Relaxed surfaces of KAg9Al2 (I41/amd)

Miller indices refer to the conventional cell with roughly a = 11.3 Å, c = 7.3 Å. A slab's termination, or an adsorbate's site, needn't be the most stable one. Unless it was free, the lattice is the bulk crystal's, which may come from another functional.

A (110) slab (72 Ag, 16 Al and 8 K atoms), relaxed in r2SCAN:
96
Lattice="7.2463 0 0 0 15.9781 0 0 0 31.5381" pbc="T T F"
K 0.906 13.981 7.601
Ag 4.529 13.981 8.206
Ag 5.81 0.601 8.518
Ag 3.248 11.383 8.518
Ag 6.534 3.235 8.804
Ag 2.524 8.749 8.804
Ag 3.847 2.524 9.071
Ag 5.211 9.46 9.071
Ag 1.259 1.307 9.163
Ag 0.552 10.677 9.163
Al 3.546 -0.001 9.749
Al 5.512 11.985 9.749
Al 1.702 3.871 9.798
Al 0.109 8.112 9.798
Ag 6.83 5.481 10.299
Ag 2.228 6.502 10.299
Ag 3.106 13.291 10.497
Ag 5.952 14.671 10.497
Ag 4.134 4.566 10.909
Ag 4.924 7.417 10.909
Ag 0.444 12.583 11.184
Ag 1.368 15.379 11.184
Ag 2.694 1.987 11.821
K 6.302 1.963 11.808
K 2.756 10.021 11.808
Ag 6.364 9.996 11.821
Ag 1.336 4.586 12.387
Ag 0.475 7.398 12.387
Ag 5.011 12.585 12.42
Ag 4.047 15.377 12.42
Ag 5.849 5.359 13.047
Ag 3.209 6.625 13.047
Ag 2.267 13.319 13.245
Ag 6.791 14.643 13.245
Al 3.63 3.972 13.643
Al 5.428 8.012 13.643
Al 7.235 12.02 13.848
Al 1.823 15.942 13.848
Ag 4.071 1.317 14.421
Ag 1.366 2.643 14.363
Ag 0.445 9.34 14.363
Ag 4.987 10.666 14.421
Ag 5.883 3.405 15.044
Ag 3.175 8.578 15.044
Ag 6.826 0.614 15.191
Ag 2.232 11.37 15.191
K 0.906 5.992 15.705
Ag 4.529 5.992 15.679
K 4.529 13.981 15.833
Ag 0.906 13.981 15.859
Ag 3.202 3.381 16.347
Ag 5.856 8.603 16.347
Ag 2.26 0.589 16.494
Ag 6.798 11.395 16.494
Ag 0.448 2.677 17.118
Ag 1.364 9.306 17.118
Ag 4.989 1.351 17.175
Ag 4.068 10.633 17.175
Al 5.446 4.031 17.69
Al 3.612 7.953 17.69
Al 0.006 0.023 17.895
Al 1.805 11.961 17.895
Ag 3.168 5.33 18.293
Ag 5.89 6.654 18.293
Ag 6.832 13.348 18.491
Ag 2.226 14.614 18.491
Ag 0.424 4.596 19.119
Ag 1.387 7.388 19.119
Ag 4.099 12.575 19.151
Ag 4.959 15.387 19.151
K 2.678 2.032 19.731
Ag 6.317 2.007 19.717
Ag 2.741 9.976 19.717
K 6.38 9.952 19.731
Ag 4.991 4.594 20.354
Ag 4.067 7.39 20.354
Ag 1.301 12.555 20.629
Ag 0.511 15.406 20.629
Ag 2.329 5.302 21.041
Ag 6.729 6.681 21.041
Ag 5.851 13.47 21.239
Ag 3.207 14.491 21.239
Al 5.326 0.123 21.74
Al 3.732 11.86 21.74
Al 7.169 3.995 21.789
Al 1.889 7.988 21.789
Ag 4.883 2.688 22.375
Ag 4.175 9.296 22.375
Ag 0.224 1.471 22.467
Ag 1.588 10.513 22.467
Ag 2.911 0.759 22.734
Ag 6.147 11.224 22.734
Ag 2.187 3.394 23.02
Ag 6.871 8.59 23.02
Ag 0.906 5.992 23.332
K 4.529 5.992 23.937

A (110) slab (36 Ag, 8 Al and 4 K atoms), relaxed in r2SCAN with the first 20 atoms held:
48
Lattice="7.2463 0 0 3.6232 7.9891 0 0 0 30.8855" pbc="T T F"
Ag 8.609 4.604 12.427
Ag 7.695 7.38 12.427
Ag 5.884 5.339 13.163
Ag 3.174 6.644 13.163
Al 1.812 0 13.772
Al 3.623 3.995 13.772
Ag 4.072 1.345 14.381
Ag 1.363 2.65 14.381
Ag 6.797 0.609 15.116
Ag 5.884 3.385 15.116
Ag 4.529 5.992 15.769
K 8.152 5.992 15.769
Ag 2.261 0.609 16.422
Ag 3.174 3.385 16.422
Ag 4.986 1.345 17.157
Ag 7.695 2.65 17.157
Al 0 0 17.766
Al 5.435 3.995 17.766
Ag 3.174 5.339 18.375
Ag 5.884 6.644 18.375
K 4.529 5.992 7.626
Ag 8.152 5.992 8.168
Ag 5.934 0.668 8.548
Ag 6.748 3.327 8.548
Ag 1.406 1.373 9.123
Ag 4.029 2.621 9.123
Al 3.628 0.037 9.721
Al 1.807 3.957 9.721
Ag 6.74 5.315 10.456
Ag 9.564 6.668 10.456
Ag 4.052 4.573 11.104
Ag 5.006 7.411 11.104
Ag 2.717 1.997 11.806
K 6.341 1.997 11.757
Ag 7.7 4.594 19.102
Ag 8.605 7.39 19.102
K 2.717 1.997 19.741
Ag 6.341 1.997 19.697
Ag 4.937 4.598 20.481
Ag 4.121 7.386 20.481
Ag 9.475 5.451 21.162
Ag 6.829 6.532 21.162
Al 5.409 0.085 21.694
Al 7.272 3.909 21.694
Ag 7.629 1.386 22.398
Ag 5.053 2.609 22.398
Ag 3.075 0.687 22.807
Ag 2.36 3.308 22.807

A (101) slab (72 Ag, 16 Al and 8 K atoms), relaxed in r2SCAN:
96
Lattice="8.7723 0 0 -2.9929 17.2873 0 0 0 27.7592" pbc="T T F"
Al 5.996 6.02 7.943
K 2.979 8.609 8.211
Ag 5.478 3.532 8.293
Ag -0.423 6.969 8.278
K 1.454 17.196 8.294
Ag 4.033 12.333 8.356
Ag -1.998 15.544 8.365
Ag 1.117 0.884 9.346
Ag 2.928 3.045 9.335
Ag -0.362 9.57 9.32
Ag 1.46 11.722 9.332
Ag 7.31 1.968 9.713
Ag 1.415 5.411 9.699
Ag 5.834 10.674 9.693
Ag -0.063 14.06 9.71
Ag 4.275 5.641 9.886
Ag 6.079 7.801 9.872
Ag 2.845 14.279 9.991
Ag 4.624 16.367 9.983
Ag 7.35 4.882 10.158
Ag 5.804 13.592 10.199
Al 0.741 3.054 10.845
Al 5.145 3.106 10.841
Al -0.047 7.374 10.82
Al -0.749 11.727 10.828
Al 3.642 11.755 10.844
Al -1.536 16.01 10.867
Ag 2.559 7.105 11.642
Ag 4.343 9.232 11.627
Ag 1.453 9.852 11.616
Ag 5.851 0.57 11.66
Ag 2.944 1.214 11.652
Ag 1.071 15.757 11.653
Ag 2.98 4.222 12.033
Ag -1.518 9.311 12.019
Ag 0.001 0.68 12.073
Ag 1.468 12.856 12.063
Ag 7.362 3.07 12.499
Ag 0.375 5.184 12.485
Ag 5.863 11.72 12.479
Ag -1.133 13.838 12.495
K 5.812 6.179 13.041
K 4.32 14.834 13.112
Ag 4.743 2.67 13.483
Ag 0.31 7.834 13.463
Ag 3.247 11.311 13.481
Ag -1.168 16.484 13.504
Al 4.405 0.003 13.895
Al 2.871 8.641 13.864
Ag 6.965 0.81 14.296
Ag 2.533 5.974 14.277
Ag 5.451 9.447 14.255
Ag 1.036 14.62 14.278
K -0.038 11.097 14.648
K 1.464 2.464 14.718
Ag 6.9 3.46 15.274
Ag -0.086 5.574 15.26
Ag 5.415 12.093 15.264
Ag -1.58 14.211 15.28
Ag 4.295 4.422 15.726
Ag 7.275 7.964 15.686
Ag 2.815 13.075 15.696
Ag 5.801 16.62 15.741
Ag 4.717 1.539 16.117
Ag 4.332 7.43 16.108
Ag 1.425 8.074 16.099
Ag 3.212 10.174 16.106
Ag 2.83 16.079 16.143
Ag -0.06 16.7 16.132
Al 7.323 1.27 16.939
Al 2.131 5.538 16.918
Al 6.535 5.589 16.914
Al 5.818 9.921 16.892
Al 0.641 14.176 16.915
Al 5.032 14.204 16.931
Ag -0.074 3.762 17.601
Ag -1.521 12.339 17.56
Ag -0.341 9.564 17.777
Ag 1.438 11.652 17.768
Ag 1.196 0.843 17.887
Ag 3.001 3.003 17.873
Ag -0.034 6.675 18.046
Ag 4.346 11.871 18.049
Ag 5.861 3.233 18.06
Ag -1.551 15.257 18.066
Ag 4.348 5.599 18.424
Ag 6.159 7.76 18.413
Ag 2.823 14.209 18.428
Ag 4.645 16.361 18.439
Ag 6.281 10.387 19.394
Ag 0.249 13.598 19.403
K 4.297 0.035 19.549
Ag 7.699 1.675 19.481
Ag 1.798 5.111 19.467
K 2.829 8.735 19.466
Al 1.28 2.624 19.816

A (210) slab (90 Ag, 20 Al and 10 K atoms), relaxed in r2SCAN:
120
Lattice="7.2463 0 0 0 25.2636 0 0 0 28.1918" pbc="T T F"
Al 3.551 0.271 8.183
Ag 0.69 7.903 8.348
Ag 2.946 20.482 8.322
K 6.343 2.626 8.607
K 4.629 15.201 8.693
Ag 3.362 7.268 8.847
Ag 5.779 24.197 8.785
Ag 1.397 5.277 8.901
Ag 4.919 11.496 8.871
Ag 2.23 17.89 8.918
Ag 0.266 19.907 8.863
Al 5.339 21.433 9.043
Al 5.503 8.815 9.073
Ag 3.165 23.076 9.11
Ag 5.95 6.168 9.229
Ag 0.363 10.482 9.166
Ag 1.232 25.174 9.213
Ag 2.683 2.519 9.278
Ag 2.239 12.58 9.287
Ag 4.932 18.778 9.259
Ag 1.044 15.203 9.375
Ag 3.034 9.78 9.949
Ag 0.456 22.464 9.926
Al 3.693 4.984 10.159
Al 7.19 17.638 10.21
Ag 6.794 12.917 10.417
Ag 4.243 0.301 10.724
Ag 1.341 3.958 11.316
Ag 5.001 22.85 11.333
Ag 5.869 10.27 11.353
Ag 4.089 12.47 11.418
Ag 2.311 16.655 11.377
Ag 6.872 25.007 11.476
Al 1.856 1.237 11.624
K 0.93 7.568 11.584
Ag 4.536 7.615 11.566
K 2.69 20.196 11.592
Ag 6.333 20.217 11.592
Ag 5.902 4.92 11.706
Al 1.783 13.864 11.655
Ag 4.097 2.79 11.789
Ag 1.369 11.178 11.799
Ag 6.738 15.339 11.774
Ag 4.994 17.543 11.753
Ag 2.271 23.787 11.75
Ag 6.815 2.255 12.681
Al 3.596 10.075 12.735
Ag 4.045 14.906 12.715
Al 0.047 22.66 12.744
Ag 3.21 5.319 12.93
Ag 0.41 17.95 12.962
Ag 5.874 9.02 13.811
Ag 5.01 21.64 13.824
Ag 2.27 2.684 13.929
Ag 0.453 4.865 13.906
Ag 1.357 15.332 13.911
Ag 3.181 17.5 13.963
Ag 0.967 0 14.096
K 4.549 0 14.096
Al 5.441 6.321 14.061
Ag 2.719 12.632 14.096
K 6.331 12.632 14.096
Al 5.441 18.943 14.131
Ag 3.181 7.763 14.229
Ag 1.357 9.931 14.281
Ag 0.453 20.399 14.285
Ag 2.27 22.579 14.263
Ag 5.01 3.624 14.368
Ag 5.874 16.244 14.38
Ag 0.41 7.313 15.23
Ag 3.21 19.945 15.262
Al 0.047 2.604 15.448
Ag 4.045 10.357 15.477
Al 3.596 15.189 15.457
Ag 6.815 23.009 15.511
Ag 2.271 1.477 16.441
Ag 4.994 7.721 16.439
Ag 6.738 9.925 16.418
Ag 1.369 14.086 16.393
Ag 4.097 22.474 16.403
Al 1.783 11.4 16.537
Ag 5.902 20.344 16.486
Ag 6.333 5.046 16.6
K 2.69 5.067 16.6
Ag 4.536 17.649 16.626
K 0.93 17.695 16.607
Al 1.856 24.027 16.568
Ag 6.872 0.256 16.715
Ag 2.311 8.608 16.815
Ag 4.089 12.793 16.774
Ag 5.869 14.993 16.839
Ag 5.001 2.414 16.859
Ag 1.341 21.306 16.876
Ag 4.243 24.963 17.468
Ag 6.794 12.347 17.775
Al 7.19 7.626 17.982
Al 3.693 20.28 18.033
Ag 3.034 15.483 18.243
Ag 0.456 2.799 18.266
Ag 1.044 10.061 18.817
Ag 4.932 6.486 18.933
Ag 2.239 12.684 18.905
Ag 2.683 22.745 18.914
Ag 1.232 0.09 18.979
Ag 0.363 14.782 19.026
Ag 5.95 19.096 18.963
Ag 3.165 2.188 19.082
Al 5.339 3.83 19.149
Al 5.503 16.449 19.119
Ag 0.266 5.356 19.329
Ag 2.23 7.374 19.274
Ag 4.919 13.768 19.321
Ag 3.362 17.996 19.345
Ag 1.397 19.986 19.291
Ag 5.779 1.066 19.406
K 4.629 10.062 19.499
K 6.343 22.638 19.585
Ag 0.69 17.36 19.844
Ag 2.946 4.782 19.87
Al 3.551 24.992 20.008

A (100) slab (36 Ag, 8 Al and 4 K atoms), relaxed in r2SCAN with the first 20 atoms held:
48
Lattice="7.2463 0 0 0 11.2982 0 0 0 25.4768" pbc="T T F"
Al 1.812 2.825 10.605
Al 5.435 8.474 10.605
Ag 6.797 1.443 11.125
Ag 6.797 4.206 11.125
Ag 0.449 7.092 11.125
Ag 0.449 9.855 11.125
Ag 2.261 0.52 12.048
Ag 2.261 5.129 12.048
Ag 4.986 6.169 12.048
Ag 4.986 10.778 12.048
Al 0 0 13.429
Ag 0.906 2.825 13.429
K 4.529 2.825 13.429
Al 0 5.649 13.429
K 2.717 8.474 13.429
Ag 6.341 8.474 13.429
Ag 2.261 0.52 14.811
Ag 2.261 5.129 14.811
Ag 4.986 6.169 14.811
Ag 4.986 10.778 14.811
K 6.396 2.825 7.511
K 0.85 8.474 7.511
Al 3.623 0 7.917
Al 3.623 5.649 7.917
Ag 2.835 2.825 8.055
Ag 4.411 8.474 8.055
Ag 1.339 0.534 9.081
Ag 1.339 5.115 9.081
Ag 5.907 6.183 9.081
Ag 5.907 10.764 9.081
Ag 4.153 1.443 10.162
Ag 4.153 4.206 10.162
Ag 3.093 7.092 10.162
Ag 3.093 9.855 10.162
Ag 6.78 1.463 15.737
Ag 6.78 4.186 15.737
Ag 0.467 7.112 15.737
Ag 0.467 9.835 15.737
Al 1.818 2.825 16.295
Al 5.428 8.474 16.295
Ag 4.066 1.444 16.74
Ag 4.066 4.205 16.74
Ag 3.18 7.093 16.74
Ag 3.18 9.854 16.74
Ag 1.377 0.524 17.599
Ag 1.377 5.125 17.599
Ag 5.869 6.173 17.599
Ag 5.869 10.774 17.599

A (001) slab (54 Ag, 12 Al and 6 K atoms), relaxed in r2SCAN with the first 26 atoms held:
72
Lattice="11.2982 0 0 0 11.2982 0 0 0 26.4295" pbc="T T F"
Ag 0 2.825 11.403
K 5.649 8.474 11.403
Ag 4.268 0.52 11.86
Ag 7.031 0.52 11.86
Ag 4.268 5.129 11.86
Ag 7.031 5.129 11.86
Al 2.825 2.825 12.309
Al 8.474 2.825 12.309
Ag 1.381 0.52 12.758
Ag 9.917 0.52 12.758
Ag 1.381 5.129 12.758
Ag 9.917 5.129 12.758
Ag 5.649 2.825 13.215
K 0 8.474 13.215
Ag 3.345 7.092 13.672
Ag 7.954 7.092 13.672
Ag 3.345 9.855 13.672
Ag 7.954 9.855 13.672
Al 5.649 0 14.121
Al 5.649 5.649 14.121
Ag 3.345 1.443 14.569
Ag 7.954 1.443 14.569
Ag 3.345 4.206 14.569
Ag 7.954 4.206 14.569
K 0 2.825 15.026
Ag 5.649 8.474 15.026
K 0 2.825 7.648
Ag 1.438 6.322 8.369
Ag 9.861 6.322 8.369
Ag 1.438 10.626 8.369
Ag 9.861 10.626 8.369
Al 2.916 8.474 8.772
Al 8.382 8.474 8.772
Ag 4.254 6.19 9.184
Ag 7.044 6.19 9.184
Ag 4.254 10.757 9.184
Ag 7.044 10.757 9.184
K 5.649 2.825 9.27
Ag 0 8.474 9.646
Ag 2.276 1.432 10.068
Ag 9.022 1.432 10.068
Ag 2.276 4.217 10.068
Ag 9.022 4.217 10.068
Al 0 0.04 10.476
Al 0 5.61 10.476
Ag 2.289 7.11 11.029
Ag 9.009 7.11 11.029
Ag 2.289 9.837 11.029
Ag 9.009 9.837 11.029
Ag 1.361 6.185 15.416
Ag 9.937 6.185 15.416
Ag 1.361 10.762 15.416
Ag 9.937 10.762 15.416
Al 2.891 8.474 15.954
Al 8.407 8.474 15.954
Ag 4.251 6.198 16.358
Ag 7.047 6.198 16.358
Ag 4.251 10.75 16.358
Ag 7.047 10.75 16.358
Ag 0 8.474 16.789
K 5.649 2.825 17.216
Ag 2.31 1.427 17.262
Ag 8.989 1.427 17.262
Ag 2.31 4.222 17.262
Ag 8.989 4.222 17.262
Al 0 0.138 17.717
Al 0 5.511 17.717
Ag 2.135 7.039 18.06
Ag 9.164 7.039 18.06
Ag 2.135 9.908 18.06
Ag 9.164 9.908 18.06
Ag 0 2.825 18.167

A (310) slab (54 Ag, 12 Al and 6 K atoms), relaxed in r2SCAN with the first 28 atoms held:
72
Lattice="7.2463 0 0 3.6232 17.8641 0 0 0 26.3526" pbc="T T F"
Ag 4.072 4.719 11.427
Ag 7.695 7.786 11.353
K 4.529 15.184 11.39
Ag 8.152 15.184 11.39
Ag 4.986 11.575 11.643
Ag 9.507 12.561 11.972
Ag 7.695 10.407 12.227
Al 3.623 0 12.283
Ag 3.174 7.457 12.34
Al 5.435 8.932 12.283
Ag 1.363 5.303 12.594
Ag 5.884 6.289 12.923
Ag 6.797 13.145 13.139
Ag 2.717 2.68 13.176
K 6.341 2.68 13.176
Ag 3.174 10.078 13.213
Ag 9.507 16.934 13.429
Ag 1.363 0.057 13.758
Ag 6.797 15.766 14.013
Al 3.623 5.359 14.069
Ag 4.072 12.816 14.126
Al 9.058 14.291 14.069
Ag 5.884 10.662 14.381
Ag 8.609 11.649 14.71
Ag 4.072 0.64 14.926
Ag 4.529 8.039 14.963
K 8.152 8.039 14.963
Ag 4.072 15.437 15
Ag 4.304 14.986 8.148
Ag 4.966 0.764 8.206
Ag 2.275 1.817 8.514
Ag 6.991 14.463 8.745
Ag 4.012 17.648 8.669
Al 9.148 16.004 8.781
Al 7.117 7.342 8.897
K 2.687 9.823 9.15
Ag 5.041 12.48 9.054
Ag 9.579 13.395 9.309
Ag 6.795 2.411 9.62
Ag 6.716 17.095 9.552
Ag 2.153 6.193 9.826
Ag 6.268 9.814 9.769
Ag 4.867 7.213 10.142
Ag 6.757 5.063 10.374
Al 7.316 12.417 10.403
Al 1.793 3.57 10.513
Ag 4.097 2.114 10.586
Ag 9.488 17.786 10.828
Ag 1.385 0.905 11.134
Ag 1.364 4.459 15.222
Ag 5.866 5.436 15.54
Ag 6.696 0.397 15.81
Al 1.809 1.815 15.804
Ag 4.076 3.263 15.801
Al 3.707 10.832 15.976
Ag 8.626 15.975 16.222
Ag 5.95 16.912 16.505
Ag 9.952 13.428 16.586
Ag 6.781 2.971 16.845
Ag 3.08 6.086 16.813
Ag 5.947 9.797 17.043
K 6.324 13.398 17.121
Ag 8.66 10.713 17.282
Al 3.626 16.174 17.532
Al 5.499 7.188 17.607
Ag 3.356 8.734 17.585
Ag 7.63 5.55 17.723
Ag 2.228 3.441 17.925
Ag 0.933 0.829 18.148
Ag 4.928 4.573 18.201
Ag 7.921 8.213 18.198
K 4.527 0.816 18.723

A (321) slab (72 Ag, 16 Al and 8 K atoms), relaxed in r2SCAN with the first 38 atoms held:
96
Lattice="8.7723 0 0 1.2899 18.331 0 0 0 27.0793" pbc="T T F"
Ag 1.298 17.574 11.437
K 2.838 10.036 11.5
Ag 6.149 8.861 11.656
Ag 4.3 4.577 11.752
Al 2.141 6.196 11.86
Al 6.528 6.196 11.86
Al 2.786 15.361 11.86
Ag 8.755 7.814 11.967
Ag 6.907 3.53 12.063
K 1.445 2.355 12.219
Ag 4.275 13.149 12.282
Ag 7.181 13.432 12.419
Ag 8.3 10.642 12.519
Ag 5.385 15.713 12.706
Ag 1.342 13.006 12.938
Ag 6.985 0.883 13.048
Ag 4.369 7.283 13.063
Al 4.386 0 13.298
Ag 5.693 11.048 13.532
Ag 3.077 17.448 13.547
Ag 8.721 5.325 13.657
Ag 4.677 2.618 13.889
Ag 1.762 7.689 14.077
Ag 2.882 4.899 14.176
Ag 5.787 5.182 14.313
K 8.617 15.976 14.376
Ag 3.156 14.801 14.532
Ag 1.307 10.517 14.629
Al 7.276 2.97 14.736
Al 3.535 12.135 14.736
Al 7.921 12.135 14.736
Ag 5.763 13.754 14.843
Ag 3.914 9.47 14.939
K 7.224 8.295 15.095
Ag 8.764 0.757 15.158
Ag 2.898 1.04 15.295
Ag 5.307 16.582 15.395
Ag 1.102 3.321 15.583
Ag 4.178 17.69 7.925
Ag 7.29 11.697 8.272
K 5.841 4.081 8.386
Ag 3.164 9.044 8.37
Ag 9.141 14.019 8.387
Ag 1.471 11.319 8.477
Ag 4.257 11.581 8.621
Ag 8.553 17.008 8.844
Al 5.062 0.177 9.032
Al 5.7 9.395 9.009
K 5.721 14.759 9.037
Al 0.754 0.317 9.052
Ag 3.012 1.94 9.065
Ag 0.451 2.932 9.109
Ag 2.355 15.998 9.186
Ag 7.155 7.247 9.447
Ag 1.362 7.339 9.505
Ag 2.505 4.693 9.654
Ag 8.445 9.665 9.805
Ag 7.282 1.294 10.118
Ag 4.293 7.082 10.124
Ag 2.56 13.328 10.11
Al 8.752 12.352 10.461
Ag 8.654 5.168 10.639
Ag 6.034 11.503 10.737
Ag 4.221 17.7 10.867
Ag 8.946 15.012 11.007
Ag 4.746 1.752 11.205
Ag 7.161 17.26 11.302
Ag 5.837 0.632 15.724
Ag 4.032 6.817 15.856
Ag 1.389 13.181 15.915
Al 1.319 5.945 16.142
Ag 5.73 11.279 16.431
Ag 7.497 4.997 16.482
Ag 2.756 17.009 16.476
Ag 1.672 8.598 16.751
Ag 8.65 10.746 17.014
Ag 7.5 13.637 17.012
Ag 2.813 11.121 17.243
Ag 7.701 2.317 17.401
Ag 7.065 16.41 17.514
Al 9.307 17.997 17.547
K 4.342 3.545 17.56
Ag 9.628 15.37 17.611
Al 4.999 18.157 17.56
Ag 1.5 1.306 17.745
Al 4.271 8.855 17.66
Ag 5.799 6.71 17.974
Ag 8.594 6.997 18.115
Ag 0.914 4.281 18.216
Ag 2.766 6.56 18.338
K 4.236 14.397 18.361
Ag 6.864 9.199 18.461
Ag 5.886 0.636 18.678
Ag 9.659 12.732 18.669
Al 7.146 11.827 18.896
Ag 4.751 10.958 19.18

A (211) slab (54 Ag, 12 Al and 6 K atoms), relaxed in r2SCAN with the first 24 atoms held:
72
Lattice="8.7723 0 0 4.2829 12.7207 0 0 0 27.3442" pbc="T T F"
K 1.445 2.538 11.925
Ag 6.907 3.718 12.038
Ag 4.3 4.808 11.973
Al 4.386 0 12.443
Ag 6.985 0.916 12.399
Al 2.141 6.36 12.443
Al 6.528 6.36 12.443
Ag 6.07 11.805 12.486
Ag 6.149 9.003 12.847
Ag 8.755 7.913 12.913
K 11.61 10.182 12.961
Ag 4.677 2.417 13.61
Ag 4.369 7.148 13.861
Ag 8.721 5.106 13.997
Ag 8.3 10.543 14.09
Ag 8.764 0.317 14.426
Ag 2.882 4.574 14.406
Al 7.276 2.568 14.515
Ag 2.898 0.562 14.624
Ag 5.787 4.819 14.604
Ag 10.535 7.314 14.94
Ag 5.831 0.03 15.033
Ag 5.693 10.709 15.169
Ag 1.102 2.719 15.42
K 8.705 10.111 7.561
Ag 11.589 12.654 7.935
Ag 5.326 11.399 8.046
Ag 5.305 8.576 8.309
K 5.833 4.992 8.418
Al 5.033 1.101 8.5
Al 0.836 1.259 8.461
Ag 9.209 6.641 8.477
Al 2.94 7.556 8.462
Ag 2.996 2.707 8.761
Ag 9.261 3.854 8.874
Ag 11.869 10.071 9.313
Ag 7.342 2.097 9.736
Ag 2.602 5.365 9.876
Ag 7.202 12.671 9.884
Ag 7.24 7.874 10.197
Ag 10.134 12.078 10.292
Al 5.746 10.145 10.363
Ag 10.18 8.255 10.538
Ag 4.234 12.417 10.553
Ag 4.75 2.23 10.839
Ag 4.335 7.577 10.939
Ag 8.692 5.597 11.053
Ag 8.308 10.284 11.269
K 7.248 7.669 16.058
Ag 3.902 8.84 16.115
Ag 10.082 9.941 16.091
Ag 4.053 6.068 16.484
Ag 7.543 4.198 16.629
Al 10.118 5.175 16.575
Al 7.91 11.501 16.598
Al 12.33 11.489 16.608
Ag 7.647 1.373 16.991
Ag 1.464 0.343 17.095
K 4.3 2.559 17.235
Ag 10.353 7.602 17.823
Ag 5.746 10.163 18.038
Ag 10.149 12.207 17.993
Ag 1.043 3.025 18.233
Ag 5.759 5.433 18.622
Al 4.385 7.696 18.611
Ag 8.723 9.789 18.6
Ag 11.678 9.889 18.665
Ag 2.799 5.293 18.849
Ag 8.609 5.628 18.811
Ag 7.512 12.288 19.04
Ag 7.143 3.08 19.144
Ag 6.929 7.866 19.303

A (112) slab (72 Ag, 16 Al and 8 K atoms), relaxed in r2SCAN with the first 38 atoms held:
96
Lattice="8.7723 0 0 0 15.9781 0 0 0 29.2727" pbc="T T F"
Ag 8.119 5.339 12.426
Ag 3.733 10.639 12.426
K 0.8 1.997 12.583
Ag 5.186 5.992 12.583
Al 2.993 7.989 12.583
Al 7.379 7.989 12.583
Ag 0.8 9.986 12.583
K 5.186 13.981 12.583
Ag 2.253 5.339 12.74
Ag 6.639 10.639 12.74
Ag 4.032 3.385 13.547
Ag 8.418 12.593 13.547
Ag 6.262 1.345 13.572
Ag 1.875 14.634 13.572
Ag 0.835 7.38 14.086
Ag 5.221 8.598 14.086
Al 6.631 3.995 14.233
Al 2.245 11.984 14.233
Ag 3.655 0.609 14.379
Ag 8.041 15.369 14.379
Ag 0.457 4.604 14.919
Ag 7 6.644 14.893
Ag 2.614 9.334 14.893
Ag 4.843 11.375 14.919
Ag 2.237 2.65 15.725
Ag 6.623 13.328 15.725
Al 1.496 0 15.883
Al 5.883 0 15.883
Ag 8.076 1.997 15.883
K 3.69 5.992 15.883
K 8.076 9.986 15.883
Ag 3.69 13.981 15.883
Ag 5.143 2.65 16.04
Ag 0.756 13.328 16.04
Ag 6.922 4.604 16.847
Ag 2.536 11.375 16.847
Ag 0.379 6.644 16.872
Ag 4.765 9.334 16.872
Ag 6.728 0.531 7.989
Ag 2.342 15.447 7.989
Ag 3.273 4.487 8.455
Ag 7.66 11.492 8.455
K 6.695 6.027 9.047
K 2.308 9.951 9.047
Ag 5.156 2.531 9.134
Ag 0.77 13.447 9.134
Al 0.154 0.086 9.308
Al 4.54 15.892 9.308
Ag 2.223 1.985 9.437
Ag 8.133 2.634 9.447
Ag 3.747 13.344 9.447
Ag 6.609 13.993 9.437
Ag 1.09 4.613 10.249
Ag 5.476 11.365 10.249
Ag 3.344 6.564 10.334
Ag 7.73 9.414 10.334
Ag 6.735 0.617 10.884
Al 3.729 3.956 10.93
Al 8.115 12.022 10.93
Ag 2.349 15.361 10.884
Ag 0.762 7.403 11.109
Ag 5.148 8.575 11.109
Ag 4.123 1.328 11.631
Ag 6.318 3.423 11.572
Ag 1.932 12.556 11.572
Ag 8.509 14.65 11.631
Ag 3.702 0.605 17.398
Ag 8.088 15.373 17.398
Al 0.744 3.999 17.541
Al 5.131 11.98 17.541
Ag 6.542 7.384 17.637
Ag 2.156 8.594 17.637
Ag 3.444 3.493 18.097
Ag 7.83 12.485 18.097
Ag 1.079 1.374 18.155
Ag 5.465 14.604 18.155
Ag 5.265 5.293 19.112
Ag 2.171 5.992 19.11
Ag 6.557 9.986 19.11
Ag 0.879 10.685 19.112
Al 4.37 7.95 19.163
Al 8.756 8.028 19.163
Ag 8.09 5.404 19.336
Ag 3.704 10.574 19.336
K 6.599 1.966 19.543
K 2.212 14.012 19.543
Ag 3.175 1.504 20.053
Ag 1.121 3.435 20.094
Ag 5.507 12.544 20.094
Ag 7.561 14.474 20.053
Ag 6.563 7.445 20.6
Ag 2.177 8.533 20.6
Al 3.572 4.027 20.718
Al 7.958 11.951 20.718
Ag 3.99 6.516 21.341
Ag 8.376 9.462 21.341
